Relaxed crystal structures

RbMoBr6 (R-3m), relaxed in r2SCAN+rVV10:
{"group": "R-3m", "cell": {"a": 9.893, "c": 8.959}, "sites": [["Rb", "3a", 0, 0, 0], ["Mo", "3b", 0, 0, 0.5], ["Br", "18h", 0.1189, 0.8811, 0.6607]]}

Rb3Mo2I3Br6 (Cm), relaxed in r2SCAN+rVV10:
{"group": "Cm", "cell": {"a": 13.365, "b": 7.644, "c": 10.176, "beta": 111.75}, "sites": [["Rb", "2a", 0, 0, 0], ["Rb", "2a", 0.1725, 0, 0.6038], ["Rb", "2a", 0.4311, 0, 0.3666], ["Mo", "2a", 0.5874, 0, 0.8147], ["Mo", "2a", 0.7212, 0, 0.1673], ["I", "2a", 0.497, 0, 0.0263], ["I", "4b", 0.239, 0.2484, 0.9724], ["Br", "2a", 0.6779, 0, 0.6339], ["Br", "2a", 0.9281, 0, 0.298], ["Br", "4b", 0.1965, 0.251, 0.3213], ["Br", "4b", 0.4548, 0.241, 0.68]]}

MoI3 (P63/mcm), relaxed in r2SCAN+rVV10:
{"group": "P6_3/mcm", "cell": {"a": 7.132, "c": 6.553}, "sites": [["Mo", "2b", 0, 0, 0], ["I", "6g", 0.3177, 0, 0.25]]}

RbMoI4 (P21/m), relaxed in r2SCAN+rVV10:
{"group": "P2_1/m", "cell": {"a": 7.03, "b": 6.663, "c": 11.305, "beta": 99.85}, "sites": [["Mo", "2a", 0, 0, 0], ["I", "2e", 0.3167, 0.25, -0.0061], ["I", "2e", 0.9015, 0.25, 0.1799], ["I", "2e", 0.7784, 0.25, 0.832], ["Rb", "2e", 0.7486, 0.25, 0.5022], ["I", "2e", 0.2696, 0.25, 0.5938]]}

RbMoI6 (P21/m), relaxed in r2SCAN+rVV10:
{"group": "P2_1/m", "cell": {"a": 7.912, "b": 6.61, "c": 13.018, "beta": 85.84}, "sites": [["Mo", "2a", 0, 0, 0], ["I", "2e", 0.226, 0.25, 0.0955], ["I", "2e", 0.7336, 0.25, 0.075], ["I", "2e", 1.0344, 0.25, 0.8278], ["Rb", "2e", 0.4504, 0.25, 0.3464], ["I", "2e", 0.9283, 0.25, 0.3668], ["I", "2e", 0.7352, 0.25, 0.566], ["I", "2e", 0.5254, 0.25, 0.7663]]}

RbAlMoI7 (Cmc21), relaxed in r2SCAN+rVV10:
{"group": "Cmc2_1", "cell": {"a": 8.234, "b": 28.677, "c": 6.692}, "sites": [["Mo", "4a", 0, 0, 0], ["I", "4a", 0, 0.078, 0.2501], ["I", "8b", 0.2328, 0.9589, 0.25], ["I", "4a", 0, 0.578, 0.2503], ["I", "8b", 0.2467, 0.2057, 0.2565], ["I", "4a", 0, 0.6649, 0.7504], ["Al", "4a", 0, 0.6607, 0.3714], ["Rb", "4a", 0, 0.8229, 0.2486]]}

RbGaMoI7 (Cmc21), relaxed in r2SCAN+rVV10:
{"group": "Cmc2_1", "cell": {"a": 8.227, "b": 28.625, "c": 6.683}, "sites": [["Mo", "4a", 0, 0.0001, 0], ["I", "4a", 0, 0.0782, 0.2503], ["I", "8b", 0.2331, 0.9588, 0.2499], ["I", "4a", 0, 0.577, 0.2508], ["I", "8b", 0.2456, 0.2059, 0.2565], ["I", "4a", 0, 0.6652, 0.7539], ["Ga", "4a", 0, 0.6602, 0.3722], ["Rb", "4a", 0, 0.8224, 0.249]]}

RbAlMoI7 (C2/m), relaxed in r2SCAN+rVV10:
{"group": "C2/m", "cell": {"a": 28.68, "b": 8.232, "c": 6.69, "beta": 89.55}, "sites": [["Mo", "2a", 0, 0, 0], ["Mo", "2c", 0, 0, 0.5], ["I", "4i", 0.0781, 0, 0.2475], ["I", "8j", 0.9589, 0.233, 0.2513], ["I", "4i", 0.5782, 0, 0.2479], ["I", "8j", 0.2058, 0.2467, 0.2484], ["I", "4i", 0.6648, 0, 0.7447], ["Al", "4i", 0.6609, 0, 0.3657], ["Rb", "4i", 0.8231, 0, 0.255]]}

RbAlMoI7 (P21), relaxed in r2SCAN+rVV10:
{"group": "P2_1", "cell": {"a": 7.225, "b": 6.697, "c": 16.783, "beta": 87.61}, "sites": [["Mo", "2a", 0.0001, 0, 0.0001], ["I", "2a", 0.1567, 0.2494, 0.8827], ["I", "2a", 0.6873, 0.2498, 0.0086], ["I", "2a", 0.1483, 0.2507, 0.1155], ["I", "2a", 0.6402, 0.2596, 0.763], ["I", "2a", 0.661, 0.236, 0.516], ["I", "2a", 0.1585, 0.2622, 0.637], ["I", "2a", 0.8188, 0.7498, 0.6359], ["Al", "2a", 0.8205, 0.3699, 0.635], ["Rb", "2a", 0.68, 0.2664, 0.2934]]}
